Relaxed structures: Ti3Ag on amorphous ZrO2

The learned potential PET-MAD made the oxide and the electrode by melting and quenching. DFT then relaxed the atoms toward forces of 0.1 eV/Å.

A periodic stack of oxide and electrode (Ag17O84Ti52Zr42), relaxed in r2SCAN:
195
Lattice="10.5 0 0 0 10.5 0 0 0 25.4523" pbc="T T T"
Zr 3.863 9.679 0.037
Zr 3.311 2.75 0.059
O 3.144 7.637 0.133
Zr 1.16 6.357 0.192
Zr 9.273 9.675 0.608
Zr 10.023 2.725 0.877
O 8.018 7.993 0.915
Zr 6.73 1.513 1.005
O 0.475 4.594 1.032
O 0.25 8.11 1.019
O 3.349 0.841 1.128
O 5.126 3.121 1.219
O 0.174 0.68 1.331
O 5.155 8.724 1.401
O 7.947 3.216 1.453
O 7.662 10.308 1.728
O 4.826 5.958 1.759
Zr 6.674 4.835 1.904
O 2.522 3.032 2.02
O 2.029 6.361 2.139
O 2.537 9.185 2.125
Zr 1.824 0.532 2.541
Zr 3.781 7.571 2.646
Zr 6.926 8.503 2.6
O 7.476 6.372 2.887
O 5.835 1.372 2.96
O 10.379 2.903 2.953
Zr 0.687 7.903 3.044
Zr 1.282 4.51 3.065
Zr 4.274 2.866 3.229
O 9.104 8.401 3.338
O 10.423 6.033 3.496
O 5.939 4.135 3.683
O 0.66 9.889 3.818
O 5.288 7.956 3.905
O 8.534 1.17 4.06
O 2.97 1.311 4.093
O 3.134 4.418 4.108
O 2.416 7.682 4.301
O 7.146 9.63 4.393
Zr 8.746 6.563 4.603
Zr 6.574 1.079 4.843
Zr 9.538 2.768 4.903
Zr 9.313 9.902 4.853
O 8.547 4.576 5.04
O 0.818 3.947 5.103
O 4.952 2.448 5.295
O 6.825 6.339 5.625
O 10.42 7.701 5.569
Zr 6.413 4.317 5.67
Zr 6.282 8.291 5.817
O 10.332 1.155 5.929
O 7.511 2.54 5.912
Zr 3.526 1.079 6.052
Zr 2.534 4.383 6.124
O 5.201 10.368 6.109
Zr 1.943 8.065 6.223
O 4.579 4.961 6.42
O 2.157 10.112 6.497
O 4.08 7.952 6.702
O 2.622 2.577 7.053
O 2.201 6.167 7.067
Ti 9.468 8.246 7.24
Ti 0.483 0.166 7.399
Ag 9.352 5.084 7.559
Ti 4.371 6.31 7.756
Ag 7.698 10.242 7.754
Ti 4.747 9.295 7.917
Ag 9.041 2.248 8.149
Ag 5.928 2.73 8.923
Ti 2.249 2.944 8.967
Ti 1.636 5.754 8.953
Ag 0.954 8.448 9.145
Ag 6.91 5.194 9.162
Ti 6.521 7.97 9.379
Ag 2.911 0.02 9.668
Ti 9.117 6.784 9.773
Ag 5.978 0.168 9.911
Ti 10.09 4.056 9.941
Ti 9.063 9.524 10.016
Ag 3.54 7.686 10.133
Ti 4.036 4.868 10.236
Ti 0.418 1.224 10.292
Ti 8.217 1.667 10.616
Ti 4.198 2.127 10.964
Ti 1.961 3.715 11.641
Ti 0.434 6.228 11.589
Ag 5.905 6.427 11.579
Ti 1.35 8.966 11.712
Ti 4.28 9.71 12.01
Ti 8.335 5.246 12.08
Ti 8.601 7.976 12.221
Ti 9.778 0.175 12.43
Ti 6.746 2.93 12.439
Ti 9.815 2.882 12.486
Ag 6.896 10.377 12.471
Ti 2.025 0.977 12.601
Ti 4.36 4.202 12.847
Ti 3.016 6.565 12.759
Ti 4.388 1.61 13.554
Ti 5.477 7.922 13.767
Ti 0.976 4.834 14.041
Ti 0.706 7.581 13.959
Ti 3.015 8.891 14.293
Ti 6.298 5.429 14.376
Ti 8.325 1.362 14.565
Ti 8.858 6.507 14.56
Ti 7.981 9.143 14.712
Ti 0.253 10.009 14.731
Ti 0.665 2.278 14.81
Ti 8.669 3.982 14.903
Ti 5.646 10.45 15.134
Ag 6.059 2.858 15.199
Ti 3.246 3.603 15.288
Ag 2.803 0.654 15.535
Ti 3.403 6.46 15.577
Ag 0.388 5.961 16.39
Ag 6.362 7.472 16.406
Ag 9.634 0.516 16.83
Ti 4.237 9.175 17.004
Ti 10.128 3.365 17.062
Ti 5.207 4.659 17.053
Ag 9.28 8.247 17.067
Ti 1.728 8.428 17.062
Ti 8.094 5.482 17.218
Ti 7.149 10.156 17.305
Ti 4.495 1.81 17.44
Ti 7.459 2.63 17.515
Ti 1.56 1.485 17.681
Ti 2.425 4.315 17.667
O 6.836 4.373 18.295
O 4.16 5.084 18.665
O 2.942 2.573 18.829
O 1.42 7.805 19.039
O 6.423 9.646 19.022
O 8.295 6.241 19.138
Zr 10.45 6.356 19.191
Ti 9.522 1.65 19.271
Zr 3.279 6.815 19.338
O 5.014 1.463 19.372
Zr 6.924 7.727 19.416
O 1.696 5.184 19.493
O 1.026 1.028 19.584
O 7.559 2.405 19.644
Zr 0.365 9.533 19.644
Zr 5.063 3.585 19.855
Zr 8.293 4.326 20.121
Zr 3.27 0.509 20.186
O 5.073 7.462 20.164
O 8.915 10.484 20.26
Zr 6.681 0.704 20.366
O 10.031 3.076 20.365
Zr 1.563 3.246 20.381
O 6.372 4.883 20.858
O 2.217 9.454 20.895
O 9.812 5.59 21.02
O 3.49 4.104 21.081
O 7.154 8.381 21.502
O 10.432 8.482 21.544
O 4.907 10.429 21.5
O 2.407 1.671 21.646
O 5.755 2.531 21.625
O 3.055 6.895 21.581
O 8.297 3.576 22.165
Zr 5.089 7.929 22.247
Zr 8.783 9.509 22.152
O 7.309 0.55 22.441
O 1.156 3.975 22.416
Zr 1.794 8.302 22.574
O 10.005 0.779 22.736
Zr 2.897 5.017 22.787
Zr 6.328 4.318 22.863
Zr 9.842 5.025 23.013
O 7.799 5.81 23.017
O 4.87 5.868 23.084
Zr 5.206 1.323 23.19
O 3.713 8.843 23.331
Zr 1.444 1.117 23.377
Zr 8.523 2.002 23.447
O 1.378 6.444 23.482
O 4.281 3.312 23.668
O 1.364 9.716 23.983
O 3.413 0.947 24.118
O 8.816 8.987 24.13
O 6.68 2.614 24.156
O 5.923 7.837 24.177
O 9.592 3.476 24.377
Zr 7.853 7.111 24.591
O 9.735 6.235 24.684
O 1.357 2.336 24.977
O 2.991 5.022 25.017
O 5.646 0.378 25.082
Zr 4.672 6.363 25.222
O 8.658 1.173 25.347
O 6.616 5.517 25.379

A periodic stack of oxide and electrode (Ag17O84Ti52Zr42), relaxed in r2SCAN:
195
Lattice="10.5 0 0 0 10.5 0 0 0 25.7851" pbc="T T T"
O 2.927 8.429 0.061
Zr 7.402 0.71 0.331
Zr 7.296 5.06 0.296
Zr 2.273 2.742 0.442
O 3.285 0.859 0.611
Zr 9.667 2.854 0.924
Zr 9.484 8.594 1.001
O 0.919 4.091 1.192
O 0.446 6.81 1.348
O 0.674 1.576 1.433
O 7.681 2.747 1.354
O 3.352 6.298 1.431
O 8.751 0.096 1.772
O 8.973 4.767 1.9
Zr 2.344 8.083 1.968
O 6.141 0.762 2.074
O 6.182 4.848 2.104
O 0.674 9.268 2.057
O 3.618 2.91 2.204
O 8.177 7.667 2.186
Zr 4.163 0.948 2.543
O 3.976 9.373 2.507
Zr 4.132 4.797 2.594
Zr 0.296 5.365 2.866
Zr 0.281 0.436 3.143
Zr 7.635 4.032 3.349
O 9.39 1.969 3.467
Zr 7.655 0.635 3.609
O 2.24 0.678 3.568
O 2.162 4.866 3.585
O 2.822 7.584 3.851
Zr 7.594 7.839 4.049
O 9.09 9.602 4.103
O 6.714 2.462 4.212
O 0.089 6.831 4.253
O 6.504 9.569 4.276
O 9.61 4.269 4.42
O 5.573 7.274 4.362
O 4.605 4.557 4.483
Zr 4.442 8.946 4.465
O 4.513 0.692 4.641
O 7.51 5.686 4.601
O 1.379 2.718 5.241
O 0.385 0.471 5.418
Zr 2.71 4.268 5.501
Zr 9.899 2.496 5.586
Zr 1.799 7.307 5.61
Zr 2.512 0.898 5.657
O 8.224 1.055 5.715
O 2.859 9.255 5.763
Zr 9.423 5.818 5.924
Zr 5.653 5.872 5.961
O 8.354 7.757 5.972
Zr 5.705 2.019 6.073
O 3.739 2.568 6.198
O 1.03 5.398 6.174
O 3.526 6.109 6.198
Zr 9.307 9.721 6.266
O 6.185 3.932 6.575
O 0.306 8.226 6.624
O 9.189 3.897 7.186
O 5.766 7.628 7.231
Ti 7.751 7.331 7.902
O 9.797 0.278 8.126
Ti 7.37 4.385 8.053
Ti 5.744 9.336 8.14
Ag 2.847 8.652 8.295
Ag 2.265 5.848 8.421
Ag 3.807 0.813 8.525
Ti 9.481 2.234 8.511
Ti 0.046 7.774 8.499
Ag 1.7 2.752 8.572
Ag 6.668 1.508 8.797
Ti 10 5.122 8.867
Ti 5.114 6.725 9.155
Ti 8.505 9.752 9.173
Ti 0.796 10.187 9.515
Ag 5.503 4.213 10.384
Ti 7.827 6.139 10.383
Ti 6.444 8.511 10.567
Ti 3.889 9.22 10.637
Ti 8.023 3.183 10.725
Ag 2.742 4.452 10.709
Ti 1.913 7.121 10.785
Ti 0.212 3.368 10.885
Ti 2.476 1.414 10.987
Ag 5.177 1.355 11.063
Ti 9.849 8.162 11.103
Ag 7.712 0.23 11.56
Ti 10.286 0.707 11.669
Ti 4.557 6.784 12.007
Ti 1.825 9.455 12.215
Ti 9.496 5.555 12.499
Ti 4.079 3.389 12.829
Ti 6.762 4.977 12.831
Ti 7.912 7.745 12.856
Ag 5.493 9.54 12.916
Ti 1.305 2.466 13.14
Ti 9.116 2.771 13.136
Ti 2.141 5.612 13.282
Ti 6.59 1.898 13.383
Ti 3.587 0.812 13.642
Ti 8.95 10.359 13.983
Ti 0.224 7.815 14.088
Ti 3.179 8.161 14.234
Ag 5.902 7.565 14.726
Ti 4.601 5.212 14.782
Ti 1.329 10.206 14.932
Ti 2.583 3.479 15.125
Ag 7.715 3.999 15.1
Ag 0.027 4.693 15.078
Ti 8.474 6.509 15.206
Ti 5.139 2.487 15.452
Ti 6.282 10.312 15.499
Ti 10.322 1.89 15.669
Ti 7.829 1.506 16.012
Ti 2.158 6.209 15.955
Ti 9.518 9.264 16.252
Ti 4.11 9.413 16.831
Ag 2.716 1.302 16.869
Ag 7.18 8.008 17.122
Ag 4.817 6.66 17.242
Ti 1.478 8.781 17.35
Ti 3.921 3.923 17.464
Ti 6.452 4.278 17.509
Ti 1.27 3.564 17.649
Ti 9.87 6.558 17.596
O 1.359 6.75 17.638
Ti 8.928 3.489 17.734
Ti 0.197 0.77 18.097
Ti 5.549 1.472 18.05
Ag 7.926 10.486 18.092
O 10.435 4.735 18.35
O 4.607 10.289 18.655
O 5.23 3.265 19.021
O 2.57 4.275 19.002
Ti 7.25 6.188 19.168
Zr 2.732 6.568 19.214
O 9.269 6.891 19.564
Zr 5.921 9.018 19.62
O 9.11 3.078 19.668
Zr 2.781 9.892 19.704
O 9.85 0.358 19.781
Zr 10.348 8.821 19.809
O 3.755 8.075 20.158
O 6.666 1.127 20.34
Zr 7.172 3.277 20.29
Zr 9.933 4.924 20.343
O 7.827 9.17 20.408
Zr 3.74 3.445 20.509
O 1.143 6.136 20.59
O 6.166 7.118 20.578
O 3.168 1.399 20.971
O 7.953 5.232 20.976
O 3.656 5.568 21.003
O 1.381 9.371 21.126
Zr 8.689 0.407 21.538
Zr 8.129 7.364 21.488
O 5.01 9.502 21.601
O 5.456 3.104 21.802
Zr 4.629 7.383 22.046
Zr 5.561 0.858 22.07
O 8.274 2.467 22.121
O 9.532 8.971 22.098
O 0.209 4.114 22.158
Zr 1.912 5.482 22.423
O 0.015 1.148 22.505
O 2.846 3.536 22.488
O 2.562 7.457 22.739
Zr 2.035 1.516 22.754
O 7.16 0.193 22.934
O 0.013 6.618 23.047
O 6.806 7.426 23.022
Zr 0.849 8.613 23.046
Zr 9.665 2.841 23.45
O 4.424 5.649 23.413
O 2.202 10.184 23.645
O 4.226 1.444 23.685
Zr 4.773 3.676 23.779
O 4.647 8.223 24.077
O 1.262 2.49 24.465
O 1.881 5.675 24.601
O 6.533 3.903 24.664
Zr 6.678 8.134 24.834
Zr 3.815 10.055 24.927
O 9.403 4.299 25.038
O 0.15 8.29 25.014
O 8.949 1.714 25.11
Zr 10.461 6.168 25.061
Zr 3.707 6.557 25.16
O 8.185 9.405 25.435
O 5.789 10.085 25.409
O 3.752 3.989 25.506
O 8.393 6.748 25.46
O 5.789 6.505 25.751

A periodic stack of oxide and electrode (Ag17O84Ti52Zr42), relaxed in r2SCAN:
195
Lattice="10.5 0 0 0 10.5 0 0 0 25.4532" pbc="T T T"
Zr 4.676 0.579 0.045
O 2.977 2.131 0.146
O 9.425 3.227 0.245
Zr 7.603 9.336 0.232
Zr 7.596 2.074 0.412
Zr 4.011 4.081 0.361
O 1.762 8.205 0.399
O 5.765 5.228 0.496
O 5.481 2.414 0.718
O 0.919 0.689 0.761
O 9.711 8.761 0.884
O 8.742 0.505 0.974
O 2.837 5.58 0.992
O 6.257 0.128 1.314
O 3.484 10.294 1.378
O 8.273 5.613 1.58
O 1.124 3.254 1.712
O 0.318 5.834 1.707
Zr 6.127 6.704 1.881
O 4.73 8.116 1.985
O 7.476 8.253 2.058
Zr 2.465 1.643 2.213
O 7.583 3.081 2.247
Zr 2.46 8.65 2.25
Zr 9.576 3.811 2.267
O 3.724 3.546 2.402
Zr 9.386 7.242 2.401
Zr 10.078 10.455 2.499
Zr 2.056 4.94 2.867
O 1.633 0.013 3.12
Zr 5.697 2.575 3.094
O 0.454 8.41 3.142
Zr 5.337 9.836 3.067
O 9.885 1.877 3.223
O 2.613 6.881 3.192
O 4.212 1.106 3.332
O 6.312 6.131 3.691
O 6.654 0.962 3.829
O 0.076 4.381 3.943
O 3.619 9.11 4.116
O 9.065 9.812 4.095
O 2.124 2.279 4.379
O 8.974 6.885 4.385
O 2.977 5.032 4.726
O 6.281 9.064 4.65
O 5.457 3.435 4.791
Zr 2.662 0.179 5.187
Zr 0.16 2.348 5.181
Zr 3.043 7.089 5.187
Zr 7.58 0.01 5.404
O 0.855 6.651 5.389
Zr 6.835 7.208 5.351
Zr 10.315 8.482 5.389
O 0.633 0.261 5.557
O 8.847 3.27 5.886
Zr 3.296 3.447 5.934
Zr 9.922 5.328 5.913
O 4.9 7.012 5.886
O 2.067 8.735 6.051
O 8.29 8.598 6.221
O 3.925 1.432 6.269
O 1.048 3.912 6.287
Zr 6.737 3.683 6.402
O 7.664 5.609 6.49
O 6.84 1.626 6.65
O 9.105 0.45 6.839
O 4.882 4.195 7.113
Ti 0.525 0.511 7.615
Ti 8.786 2.104 7.789
Ti 2.377 8.999 7.949
Ti 3.205 1.123 8.003
Ti 6.152 0.502 8.123
Ti 1.109 3.188 8.06
Ti 8.361 9.501 8.059
Ag 5.316 7.381 8.175
Ag 2.447 5.938 8.315
Ag 10.259 7.347 8.264
Ti 7.854 6.169 8.449
Ti 4.551 4.296 8.943
Ag 9.679 4.499 9.257
Ag 7.07 3.311 9.512
Ag 4.355 9.49 9.659
Ag 2.636 2.714 10.132
Ti 10.233 1.698 10.183
Ti 1.606 7.724 10.183
Ti 1.866 0.084 10.293
Ti 7.709 0.648 10.33
Ti 6.889 8.405 10.319
Ti 5.064 1.517 10.38
Ti 9.912 9.373 10.52
Ti 4.193 6.765 10.641
Ti 9.116 6.706 11.021
Ti 1.341 5.185 11.053
Ti 6.591 5.471 11.063
Ti 9.184 3.903 11.914
Ti 4.072 4.157 11.855
Ti 3.457 9.019 12.233
Ti 1.301 2.819 12.334
Ti 6.397 2.606 12.384
Ti 6.028 10.294 12.38
Ti 0.595 7.698 12.584
Ag 9.017 1.146 12.737
Ti 3.708 1.364 12.818
Ti 8.373 8.693 12.791
Ti 5.775 7.396 12.902
Ti 1.046 10.457 12.851
Ti 3.02 6.302 13.122
Ti 8.131 5.849 13.448
Ti 0.483 5.021 13.732
Ti 5.593 4.729 13.94
Ti 8.156 3.151 14.509
Ti 0.38 2.372 14.633
Ti 2.956 3.715 14.622
Ti 2.115 8.377 14.73
Ti 4.688 9.573 14.666
Ag 7.402 0.337 14.907
Ti 5.149 2.027 14.992
Ag 9.899 7.186 15.03
Ti 10.197 10.029 15.006
Ti 7.156 7.966 15.229
Ti 2.371 0.745 15.349
Ti 4.628 6.971 15.629
Ag 7.027 5.175 16.182
Ag 9.863 4.618 16.291
Ti 2.187 5.778 16.555
Ag 9.475 1.833 16.827
Ag 6.758 2.342 17.028
Ag 0.611 8.392 17.044
Ti 3.331 8.929 17.047
Ti 6.019 9.35 17.03
Ti 4.432 4.165 17.062
Ti 1.785 2.915 17.166
Ag 8.676 9.795 17.208
Ag 8.716 6.896 17.542
Ti 4.01 1.007 17.567
O 1.72 6.279 18.377
Ti 5.937 6.683 18.367
O 2.846 9.954 18.739
Zr 0.945 0.173 18.767
O 0.73 2.361 18.756
O 5.089 4.71 18.874
O 6.555 8.827 18.946
O 7.359 3.007 19.233
O 4.987 0.901 19.277
O 0.164 8.817 19.425
Zr 3.325 5.7 19.587
Zr 4.658 9.332 19.554
Zr 5.374 2.79 19.775
Zr 0.33 6.747 19.799
O 4.73 7.248 19.923
Zr 8.408 8.646 19.964
O 10.04 4.767 20.095
O 7.104 6.153 20.084
Zr 8.087 4.327 20.413
O 1.367 0.937 20.719
Zr 0.589 2.979 20.671
O 1.997 4.452 20.77
O 2.053 7.281 20.883
O 9.065 10.252 20.998
O 9.427 7.288 21.252
O 4.085 2.506 21.498
O 6.401 3.835 21.516
O 4.231 5.365 21.54
O 3.826 9.787 21.508
O 9.227 2.674 21.552
Zr 5.901 6.465 21.728
O 6.617 0.962 21.789
O 7.052 8.44 21.836
Zr 2.775 0.997 22.148
Zr 8.668 0.882 22.477
Zr 2.593 8.095 22.591
O 1.612 2.641 22.722
Zr 2.836 4.413 22.688
Zr 5.639 9.677 22.734
O 4.659 7.804 22.761
O 7.507 5.884 22.914
Zr 5.857 2.546 22.97
Zr 8.943 7.468 23.188
O 4.504 0.93 23.488
O 2.08 9.995 23.485
O 2.571 6.311 23.556
O 0.527 7.909 23.596
O 4.41 3.809 23.829
O 10.273 1.095 23.877
O 8.879 9.44 23.865
O 7.132 0.915 24.21
O 7.215 3.465 24.263
O 9.72 5.896 24.428
O 1.67 4.297 24.579
O 5.636 9.359 24.691
Zr 0.374 9.708 24.741
Zr 0.83 2.486 25.013
Zr 7.814 5.279 24.963
O 7.537 7.375 24.975
Zr 1.182 6.296 25.15

A periodic stack of oxide and electrode (Ag17O84Ti52Zr42), relaxed in r2SCAN:
195
Lattice="10.5 0 0 0 10.5 0 0 0 24.9477" pbc="T T T"
Zr 7.708 5.707 0.059
Zr 7.148 9.006 0.232
O 8.588 3.417 0.273
Zr 3.839 9.797 0.294
O 6.024 4.488 0.402
Zr 6.688 2.525 0.463
Zr 4.226 6.065 0.537
O 7.584 0.428 0.777
O 10.257 1.66 1.159
O 8.284 7.587 1.176
O 0.596 4.153 1.349
O 10.341 9.421 1.329
O 2.412 0.082 1.368
O 3.564 7.877 1.39
O 5.002 1.892 1.482
O 5.534 9.505 1.73
O 3.36 4.663 1.788
O 0.534 6.937 1.822
O 8.265 5.135 1.989
O 5.625 6.566 2.064
Zr 9.263 3.305 2.448
Zr 0.885 0.503 2.515
O 7.421 2.345 2.523
Zr 1.588 5.402 2.706
Zr 3.966 2.837 2.948
Zr 9.566 8.124 2.856
Zr 6.738 0.374 2.981
Zr 4.611 8.092 3.196
O 8.446 9.87 3.25
Zr 6.827 5.595 3.335
O 2.224 1.842 3.412
O 0.115 4.387 3.735
O 10.079 1.805 3.778
O 5.415 4.141 3.753
O 2.965 6.781 3.99
O 8.154 7.042 3.996
O 0.413 9.574 4.016
O 3.291 9.394 4.242
O 5.054 1.536 4.298
O 2.66 4.184 4.3
O 0.289 6.979 4.306
O 5.907 9.351 4.28
O 8.087 4.117 4.351
O 5.536 6.753 4.685
O 7.515 1.101 4.944
Zr 1.076 2.855 4.994
Zr 1.79 8.246 5.03
Zr 9.329 0.199 5.215
Zr 6.626 2.898 5.151
Zr 9.53 5.614 5.18
Zr 4.006 5.406 5.425
Zr 4.388 10.394 5.737
Zr 6.982 7.919 5.825
O 8.658 8.987 5.902
O 0.589 1.091 6.006
O 5.092 3.769 6.212
O 10.386 4.038 6.312
O 7.816 5.944 6.282
O 5.649 9.288 6.787
O 2.718 4.83 6.961
O 3.9 1.18 7.365
Ti 3.734 3.107 7.473
Ti 1.659 1.111 7.573
Ag 8.554 2.174 7.638
Ag 0.325 6.951 7.554
Ag 2.393 8.941 7.685
Ti 8.766 5.008 7.769
Ti 1.096 3.995 7.893
Ag 5.953 5.566 8.076
Ti 3.029 6.229 8.39
Ti 5.278 8.257 8.357
Ag 8.198 8.018 8.629
Ag 9.788 10.317 8.739
Ti 4.242 0.78 9.406
Ag 7.174 0.521 9.514
Ti 7.413 3.475 9.805
Ti 4.643 3.788 9.923
Ti 0.564 8.016 9.93
Ti 10.13 2.355 10.002
Ti 10.282 5.15 10.013
Ti 2.191 2.857 10.158
Ag 1.605 0.058 10.308
Ti 3.378 8.369 10.279
Ti 7.81 6.099 10.463
Ti 5.042 6.409 10.501
Ti 2.357 5.744 10.938
Ti 5.728 9.146 11.082
Ti 8.478 8.903 11.225
Ti 5.95 1.788 11.781
Ag 8.639 1.193 12.118
Ti 8.723 4.033 12.08
Ti 6.067 4.575 12.23
Ti 10.234 6.774 12.197
Ti 3.836 0.274 12.315
Ti 0.876 4.099 12.334
Ti 3.549 3.353 12.391
Ti 1.301 1.576 12.59
Ag 2.188 8.339 12.6
Ag 10.458 9.688 12.761
Ti 7.32 6.983 12.865
Ti 4.727 7.275 13.1
Ti 6.547 9.729 13.397
Ti 2.52 5.824 13.778
Ag 7.091 2.307 14.274
Ti 9.817 2.477 14.413
Ag 10.215 5.494 14.525
Ti 4.235 1.807 14.588
Ti 8.933 8.051 14.612
Ti 4.958 4.687 14.723
Ti 8.992 0.094 14.925
Ag 1.603 0.245 14.9
Ti 1.756 3.422 14.876
Ti 3.909 9.329 15.014
Ti 7.541 5.105 15.082
Ag 1.039 7.958 15.165
Ti 6.523 7.759 15.544
Ti 6.232 0.039 15.942
Ag 3.601 6.814 15.994
Ti 5.93 2.933 16.637
Ag 9.669 3.971 16.605
Ti 3.341 3.906 16.897
Ti 1.376 1.748 17.007
Ti 1.321 5.92 17.022
Ti 3.906 0.739 17.209
Ti 8.877 1.566 17.199
Ti 8.632 6.543 17.202
Ti 5.772 5.719 17.257
Ti 4.873 8.56 17.643
Ti 1.99 8.874 17.606
Ti 8.747 9.292 17.563
O 7.227 2.15 18.109
O 5.129 3.973 18.292
O 10.271 5.85 18.302
O 2.143 0.353 18.37
O 10.455 1.865 18.398
O 0.041 9.327 18.456
O 2.374 4.848 18.601
O 7.395 5.915 18.634
O 5.042 6.812 18.8
Zr 6.56 0.337 18.926
Zr 7.473 3.97 18.972
Zr 0.435 3.928 19.242
O 4.552 1.287 19.253
Zr 3.156 6.61 19.471
O 5.459 9.117 19.489
Zr 10.452 7.533 19.567
O 8.058 9.419 19.567
Zr 3.687 3.145 19.685
Zr 3.572 9.978 19.746
Zr 0.426 0.391 19.789
Zr 6.944 7.593 19.817
O 1.979 8.431 19.926
O 1.708 2.664 20.437
O 9.092 3.993 20.356
O 9.319 1.197 20.722
O 6.57 3.452 20.777
O 0.853 5.477 20.812
O 8.826 6.908 20.792
O 3.726 4.812 20.958
O 6.839 0.765 21.205
O 10.344 9.242 21.165
O 1.945 0.249 21.264
O 5.888 6.372 21.327
O 3.295 7.247 21.594
O 4.142 2.371 21.713
O 4.25 9.654 21.719
Zr 8.447 9.853 21.746
Zr 8.231 2.509 21.841
O 6.867 8.604 21.8
Zr 9.585 5.568 22.067
Zr 5.663 4.591 22.179
Zr 1.958 8.842 22.174
Zr 5.261 0.822 22.52
Zr 2.255 1.946 22.484
Zr 2.397 5.602 22.571
Zr 5.136 7.892 22.613
O 9.748 3.587 22.736
O 0.819 7.033 22.66
O 7.553 5.051 22.942
O 8.687 0.944 23.151
O 1.855 3.783 23.346
O 6.395 2.45 23.351
O 4.329 5.586 23.455
O 3.501 0.859 23.754
O 0.734 1.478 23.768
O 3.391 8.452 23.796
O 8.702 9.034 23.822
O 0.895 9.297 23.902
O 5.669 9.821 23.943
O 9.656 5.944 24.213
O 6.157 7.213 24.427
Zr 9.912 0.113 24.605
Zr 0.117 3.27 24.558
O 2.159 6.204 24.68
Zr 0.527 7.421 24.78
